Relaxed structures from a DFT study of Al on W's site in a stack of orthorhombic Hf0.5Zr0.5O2 between W(001) electrodes with 6.0 more O per nm²

They can include metastable forms and reference structures, such as a clean host or a free molecule. Learned potentials proposed many of the starting structures, and made any amorphous part.

A periodic cell (AlHf30O136W77Zr30), relaxed in r2SCAN:
274
Lattice="11.3919 0 0 0.3881 11.6729 0 0.3466 0.543 26.3883" pbc="T T T"
W 9.341 4.972 0.024
W 11.232 7.617 0.005
W 4.116 8.76 0.044
W 8.544 9.474 0.033
W 1.572 10.402 0.002
W 9.989 0.43 0.14
W 3.024 1.544 0.106
W 0.482 3.225 0.081
W 2.354 5.951 0.071
W 6.756 6.883 0.054
W 7.099 4.594 1.544
W 6.335 9.159 1.55
W 7.784 0.098 1.585
W 0.791 0.962 1.578
W 5.239 2.008 1.564
W 9.618 2.714 1.604
W 2.681 3.776 1.578
W 11.471 5.436 1.601
W 4.519 6.49 1.579
W 8.955 7.233 1.587
W 1.948 8.226 1.553
W 10.742 9.892 1.575
W 3.797 10.98 1.581
W 4.891 4.189 3.144
W 9.992 0.522 3.206
W 3.038 1.494 3.193
W 7.442 2.353 3.179
W 0.449 3.229 3.204
W 9.273 5.022 3.179
W 2.302 5.967 3.174
W 6.742 6.859 3.156
W 11.121 7.721 3.167
W 4.161 8.685 3.157
W 8.562 9.525 3.163
W 1.573 10.446 3.166
W 5.992 11.368 3.157
W 4.528 6.422 4.649
W 0.831 1.022 4.714
W 5.251 1.914 4.72
W 9.64 2.805 4.748
W 2.667 3.715 4.665
W 7.078 4.59 4.707
W 11.472 5.484 4.706
W 8.917 7.281 4.722
W 1.935 8.193 4.661
W 6.363 9.094 4.686
W 10.764 9.989 4.715
W 3.805 10.912 4.675
W 8.185 11.768 4.747
W 9.972 0.624 6.339
W 3.077 1.432 6.347
W 7.426 2.318 6.322
W 4.85 4.174 6.271
W 9.262 5.028 6.313
W 2.291 5.972 6.289
W 6.725 6.83 6.29
W 11.124 7.719 6.269
W 4.13 8.623 6.274
W 8.59 9.547 6.296
W 1.645 10.453 6.266
W 5.992 11.287 6.315
W 0.47 3.279 6.363
W 4.528 6.415 7.642
W 2.698 3.743 7.652
W 6.313 9.09 7.742
W 0.822 1.021 7.808
W 11.385 5.596 7.834
W 1.75 8.171 7.757
W 10.918 10.19 7.775
W 3.766 10.746 7.754
W 5.431 1.934 7.891
W 7.084 4.464 7.875
W 9.696 2.921 7.96
W 8.191 11.516 8.097
Al 9.129 7.962 8.396
O 9.716 6.414 9.197
O 6.146 0.75 9.277
O 8.343 3.869 9.333
O 10.357 8.945 9.43
O 11.791 11.276 9.361
O 8.865 1.055 9.522
O 1.631 1.705 9.539
O 2.733 4.196 9.524
O 4.125 6.663 9.523
O 5.462 9.183 9.517
O 7.767 7.878 9.604
O 6.35 5.292 9.69
O 3.357 10.619 9.698
O 1.696 8.25 9.793
O 4.924 2.912 9.889
O 10.631 2.988 9.883
O 0.535 5.506 9.87
O 8.184 10.52 9.958
Zr 3.635 8.492 10.439
Zr 8.116 5.932 10.504
Zr 11.32 7.345 10.528
Zr 10.123 10.785 10.55
Zr 1.055 3.632 10.591
Zr 4.422 4.87 10.57
Zr 2.098 11.793 10.785
Zr 8.889 2.457 10.929
Zr 6.965 9.2 10.966
Zr 5.234 1.314 11.05
O 7.07 1.908 11.864
O 8.249 4.355 11.929
O 9.772 6.494 11.868
O 3.66 6.702 11.908
O 10.613 9.034 11.895
O 6.211 11.152 11.903
O 1.231 1.924 12.032
O 2.869 4.13 11.975
O 5.14 8.803 11.975
O 0.561 11.193 11.957
O 3.408 0.523 12.056
O 7.268 7.278 12.119
O 9.211 0.397 12.22
O 2.742 9.684 12.183
O 5.589 5.05 12.38
O 1.059 7.359 12.403
O 0.449 4.658 12.451
O 10.032 2.723 12.638
O 8.168 9.726 12.596
O 4.859 2.477 12.745
Hf 2.126 5.772 13.14
Hf 0.906 9.341 13.142
Hf 4.534 10.43 13.149
Hf 9.962 4.721 13.214
Hf 5.337 6.993 13.152
Hf 9.148 8.047 13.195
Hf 7.824 11.702 13.208
Hf 11.072 1.094 13.286
Hf 2.892 2.427 13.273
Hf 6.6 3.517 13.259
O 7.243 1.742 14.427
O 3.651 6.536 14.45
O 5.148 8.739 14.425
O 6.046 11.241 14.42
O 1.191 1.866 14.543
O 2.741 4.055 14.533
O 8.14 4.25 14.475
O 9.658 6.386 14.454
O 10.568 8.859 14.456
O 0.653 11.029 14.454
O 3.365 10.495 14.841
O 0.989 5.807 14.949
O 6.095 6.11 14.901
O 7.881 8.122 14.905
O 1.633 8.438 14.907
O 9.925 1.124 15.007
O 3.634 1.424 14.972
O 10.572 3.822 15.041
O 8.507 10.833 14.98
O 5.524 3.512 15.076
Zr 5.528 1.458 15.733
Zr 3.486 8.437 15.738
Zr 6.817 9.67 15.713
Zr 8.868 2.697 15.756
Zr 1.043 3.801 15.825
Zr 4.375 5.024 15.796
Zr 7.948 6.118 15.751
Zr 11.334 7.325 15.763
Zr 10.384 10.776 15.788
Zr 2.362 11.989 15.813
O 7.341 1.937 17.006
O 8.235 4.449 17.027
O 9.767 6.625 17.014
O 3.773 6.801 17.043
O 5.298 8.96 16.997
O 10.702 9.105 17.015
O 0.797 11.313 17.012
O 6.193 11.445 16.986
O 1.357 2.132 17.098
O 2.873 4.308 17.115
O 2.845 9.516 17.422
O 3.146 0.403 17.544
O 4.896 2.437 17.516
O 10.058 2.743 17.518
O 0.421 4.825 17.541
O 5.591 5.087 17.511
O 7.323 7.133 17.498
O 1.129 7.398 17.498
O 8.028 9.736 17.456
O 9.783 11.786 17.543
Hf 11.126 1.185 18.31
Hf 6.629 3.498 18.268
Hf 9.912 4.757 18.293
Hf 5.448 7.075 18.319
Hf 9.044 8.164 18.282
Hf 0.98 9.426 18.263
Hf 4.601 10.486 18.28
Hf 7.877 11.744 18.251
Hf 3.028 2.431 18.362
Hf 2.135 5.838 18.378
O 7.252 1.738 19.546
O 10.576 8.899 19.541
O 0.683 11.067 19.518
O 6.118 11.207 19.528
O 8.153 4.216 19.563
O 9.632 6.415 19.567
O 3.68 6.504 19.626
O 5.133 8.733 19.552
O 1.241 1.853 19.655
O 2.687 4.035 19.694
O 1.662 8.443 19.946
O 9.962 1.182 20.023
O 5.445 3.504 19.962
O 10.63 3.812 19.996
O 6.12 6.128 20.037
O 7.885 8.177 20.012
O 3.41 10.48 20.003
O 8.547 10.802 19.983
O 3.719 1.426 20.051
O 0.974 5.828 20.099
Zr 5.604 1.442 20.805
Zr 8.923 2.716 20.846
Zr 11.31 7.394 20.827
Zr 10.392 10.816 20.78
Zr 4.426 4.958 20.921
Zr 7.947 6.163 20.884
Zr 3.47 8.477 20.873
Zr 6.873 9.709 20.887
Zr 2.434 12.004 20.864
Zr 0.997 3.793 21.009
O 0.838 11.261 22.043
O 8.286 4.487 22.14
O 5.319 9.011 22.134
O 10.708 9.198 22.12
O 6.26 11.497 22.099
O 7.431 1.983 22.191
O 9.826 6.673 22.156
O 3.784 6.833 22.23
O 1.44 2.104 22.308
O 2.924 4.331 22.345
O 5.001 2.611 22.4
O 10.343 2.924 22.405
O 1.247 7.609 22.43
O 5.768 5.174 22.488
O 2.874 9.581 22.546
O 8.165 9.852 22.525
O 9.835 12.003 22.472
O 0.493 5.027 22.64
O 7.381 7.303 22.575
O 3.668 12.119 22.575
Hf 11.117 1.182 23.237
Hf 0.971 9.581 23.33
Hf 3.266 2.391 23.392
Hf 6.677 3.548 23.395
Hf 9.948 4.835 23.381
Hf 2.152 6.071 23.351
Hf 5.53 7.102 23.39
Hf 9.149 8.243 23.449
Hf 4.637 10.502 23.441
Hf 7.933 11.804 23.408
O 10.858 8.774 24.618
O 6.289 11.03 24.597
O 0.96 11.325 24.582
O 5.158 3.792 24.73
O 8.307 3.886 24.681
O 9.366 6.387 24.654
O 5.028 8.629 24.66
O 3.682 5.982 24.806
O 4.151 1.288 24.917
O 7 1.67 24.859
O 10.237 1.813 24.874
O 9.133 11.039 24.858
O 2.098 2.978 25.009
O 6.357 6.219 25.03
O 1.459 7.207 25.012
O 11.04 4.534 25.097
O 7.987 8.632 25.088
O 3.286 10.317 25.06
W 5.227 4.867 26.297
W 6.286 12.044 26.295
W 7.793 2.9 26.372

A periodic cell (AlHf30O136W77Zr30), relaxed in r2SCAN:
274
Lattice="11.3919 0 0 0.3881 11.6729 0 0.3466 0.543 26.3883" pbc="T T T"
W 9.323 4.986 0.024
W 6.741 6.894 0.049
W 11.223 7.64 0.004
W 4.099 8.767 0.043
W 8.521 9.485 0.032
W 1.555 10.403 -0.002
W 9.969 0.443 0.135
W 3.008 1.561 0.108
W 0.47 3.245 0.083
W 2.329 5.954 0.075
W 7.081 4.608 1.545
W 1.931 8.233 1.546
W 6.314 9.173 1.534
W 7.765 0.118 1.577
W 0.772 0.97 1.576
W 5.222 2.026 1.56
W 9.606 2.729 1.597
W 2.669 3.784 1.584
W 11.46 5.449 1.598
W 4.502 6.5 1.572
W 8.946 7.245 1.568
W 10.723 9.907 1.567
W 3.778 10.989 1.575
W 4.877 4.201 3.146
W 6.717 6.872 3.141
W 4.135 8.694 3.148
W 8.539 9.551 3.149
W 5.969 11.385 3.146
W 9.98 0.541 3.207
W 3.022 1.505 3.18
W 7.427 2.37 3.178
W 0.441 3.238 3.198
W 9.261 5.032 3.185
W 2.291 5.969 3.174
W 11.107 7.735 3.169
W 1.551 10.452 3.152
W 4.524 6.442 4.647
W 1.914 8.204 4.644
W 7.773 0.117 4.736
W 0.814 1.024 4.71
W 5.238 1.937 4.712
W 9.628 2.809 4.728
W 2.662 3.726 4.681
W 7.079 4.624 4.715
W 11.454 5.501 4.699
W 8.882 7.319 4.678
W 6.329 9.116 4.656
W 10.729 9.99 4.71
W 3.778 10.921 4.665
W 1.587 10.424 6.23
W 3.066 1.446 6.313
W 7.42 2.34 6.314
W 0.473 3.281 6.343
W 4.84 4.194 6.287
W 2.294 5.98 6.276
W 6.702 6.862 6.282
W 11.066 7.733 6.288
W 4.094 8.649 6.279
W 8.545 9.571 6.28
W 5.944 11.308 6.306
W 9.963 0.632 6.35
W 9.265 5.089 6.355
W 4.54 6.442 7.642
W 2.694 3.702 7.727
W 1.757 8.135 7.744
W 6.275 9.109 7.667
W 0.932 0.951 7.821
W 11.6 5.505 7.754
W 10.923 10.195 7.785
W 3.587 10.846 7.786
W 5.416 1.897 7.871
W 9.643 2.961 7.89
W 7.064 4.46 7.886
O 9.844 6.614 7.854
W 8.214 11.55 8.074
Al 8.966 8.085 8.434
O 6.198 0.787 9.291
O 8.318 3.778 9.346
O 10.373 8.815 9.428
O 11.796 11.213 9.388
O 1.66 1.828 9.529
O 5.588 9.05 9.505
O 8.848 0.865 9.649
O 2.557 4.4 9.556
O 4.189 6.659 9.554
O 6.274 5.145 9.651
O 10.614 2.855 9.788
O 11.543 5.488 9.824
O 1.726 8.152 9.794
O 3.461 10.529 9.775
O 4.702 2.832 9.853
O 8.007 7.577 9.874
O 8.17 10.344 9.862
Zr 3.675 8.48 10.429
Zr 4.33 4.829 10.537
Zr 0.948 3.626 10.574
Zr 11.363 7.338 10.632
Zr 10.105 10.721 10.558
Zr 2.11 11.807 10.648
Zr 8.916 2.382 10.906
Zr 5.243 1.294 11.037
Zr 7.636 5.832 10.953
Zr 7.001 9.149 10.98
O 9.681 6.448 11.841
O 7.074 1.865 11.872
O 3.662 6.619 11.946
O 10.656 9.001 11.92
O 6.235 11.113 11.886
O 0.629 11.171 11.942
O 3.426 0.503 12.047
O 1.241 1.916 11.994
O 2.862 4.107 11.985
O 8.283 4.217 12.007
O 5.151 8.773 11.972
O 9.244 0.36 12.244
O 5.837 5.131 12.212
O 2.779 9.587 12.226
O 7.222 7.325 12.337
O 0.446 4.688 12.415
O 1.069 7.333 12.41
O 10.125 2.702 12.56
O 8.246 9.722 12.56
O 4.856 2.551 12.674
Hf 4.532 10.419 13.133
Hf 2.889 2.393 13.239
Hf 9.986 4.683 13.226
Hf 2.136 5.724 13.165
Hf 5.275 7.002 13.215
Hf 9.182 8.031 13.221
Hf 0.949 9.353 13.16
Hf 7.837 11.673 13.208
Hf 11.107 1.055 13.253
Hf 6.615 3.454 13.284
O 7.233 1.721 14.425
O 5.139 8.716 14.441
O 6.063 11.204 14.413
O 1.211 1.833 14.527
O 2.734 4.023 14.533
O 8.152 4.219 14.502
O 9.671 6.359 14.453
O 3.643 6.499 14.489
O 10.59 8.84 14.473
O 0.663 11.008 14.458
O 3.369 10.482 14.835
O 3.663 1.395 14.927
O 0.982 5.784 14.947
O 6.099 6.069 14.891
O 7.911 8.117 14.936
O 1.648 8.416 14.915
O 9.929 1.113 14.975
O 5.508 3.493 15.048
O 10.596 3.784 15.017
O 8.517 10.813 14.977
Zr 5.522 1.435 15.748
Zr 6.832 9.655 15.729
Zr 8.894 2.669 15.776
Zr 1.052 3.782 15.836
Zr 4.384 4.993 15.832
Zr 7.954 6.103 15.761
Zr 11.347 7.31 15.778
Zr 3.481 8.433 15.771
Zr 10.393 10.771 15.788
Zr 2.381 11.977 15.81
O 7.347 1.935 17.007
O 8.255 4.443 17.041
O 9.773 6.621 17.017
O 5.305 8.961 17.01
O 10.71 9.101 17.023
O 0.81 11.311 17.009
O 6.212 11.438 16.99
O 1.378 2.122 17.099
O 2.875 4.304 17.129
O 3.789 6.794 17.064
O 2.847 9.524 17.423
O 3.181 0.404 17.519
O 4.897 2.449 17.494
O 10.089 2.739 17.506
O 0.426 4.828 17.532
O 5.616 5.08 17.506
O 7.325 7.13 17.493
O 1.149 7.395 17.494
O 8.043 9.734 17.461
O 9.789 11.797 17.524
Hf 11.145 1.175 18.318
Hf 6.649 3.49 18.276
Hf 9.924 4.755 18.306
Hf 5.458 7.072 18.337
Hf 9.051 8.158 18.287
Hf 0.98 9.425 18.27
Hf 4.611 10.485 18.292
Hf 7.891 11.739 18.258
Hf 3.038 2.426 18.377
Hf 2.141 5.834 18.397
O 7.252 1.732 19.548
O 10.582 8.886 19.546
O 0.671 11.057 19.518
O 6.13 11.193 19.533
O 8.166 4.198 19.572
O 9.629 6.409 19.572
O 3.689 6.483 19.641
O 5.125 8.724 19.562
O 1.257 1.829 19.66
O 2.679 4.024 19.705
O 5.436 3.501 19.939
O 1.675 8.431 19.933
O 9.96 1.184 20.008
O 3.737 1.408 20.037
O 10.647 3.799 19.989
O 6.133 6.113 20.034
O 7.879 8.176 20.002
O 3.405 10.481 19.992
O 8.561 10.797 19.978
O 0.968 5.828 20.096
Zr 5.612 1.443 20.812
Zr 11.321 7.397 20.839
Zr 10.394 10.822 20.793
Zr 8.938 2.71 20.863
Zr 4.438 4.943 20.938
Zr 7.95 6.165 20.894
Zr 3.467 8.479 20.886
Zr 6.886 9.707 20.903
Zr 2.455 11.998 20.889
Zr 0.994 3.796 21.034
O 0.838 11.279 22.044
O 8.299 4.495 22.145
O 5.321 9.032 22.14
O 10.727 9.209 22.122
O 6.28 11.509 22.1
O 7.429 2.004 22.195
O 9.829 6.691 22.158
O 3.798 6.846 22.242
O 1.459 2.114 22.321
O 4.998 2.651 22.371
O 10.375 2.947 22.396
O 2.923 4.35 22.353
O 1.278 7.632 22.418
O 5.789 5.191 22.484
O 2.877 9.624 22.525
O 8.19 9.873 22.519
O 9.839 12.042 22.46
O 3.312 0.471 22.572
O 0.494 5.06 22.636
O 7.383 7.332 22.561
Hf 11.129 1.198 23.246
Hf 0.982 9.599 23.339
Hf 3.289 2.419 23.41
Hf 6.678 3.561 23.411
Hf 9.951 4.858 23.387
Hf 2.16 6.088 23.36
Hf 5.541 7.12 23.389
Hf 7.943 11.827 23.42
Hf 9.159 8.262 23.456
Hf 4.645 10.519 23.454
O 9.362 6.407 24.649
O 10.86 8.791 24.609
O 6.3 11.045 24.593
O 0.954 11.344 24.575
O 5.118 3.796 24.704
O 8.308 3.913 24.686
O 5.025 8.638 24.66
O 6.993 1.699 24.849
O 3.674 5.982 24.819
O 4.151 1.291 24.923
O 10.229 1.833 24.867
O 9.146 11.055 24.853
O 2.096 2.994 25.012
O 6.352 6.219 25.021
O 1.452 7.221 25.004
O 3.266 10.32 25.047
O 11.04 4.555 25.093
O 7.978 8.647 25.078
W 5.207 4.875 26.287
W 6.268 12.064 26.294
W 7.781 2.928 26.38
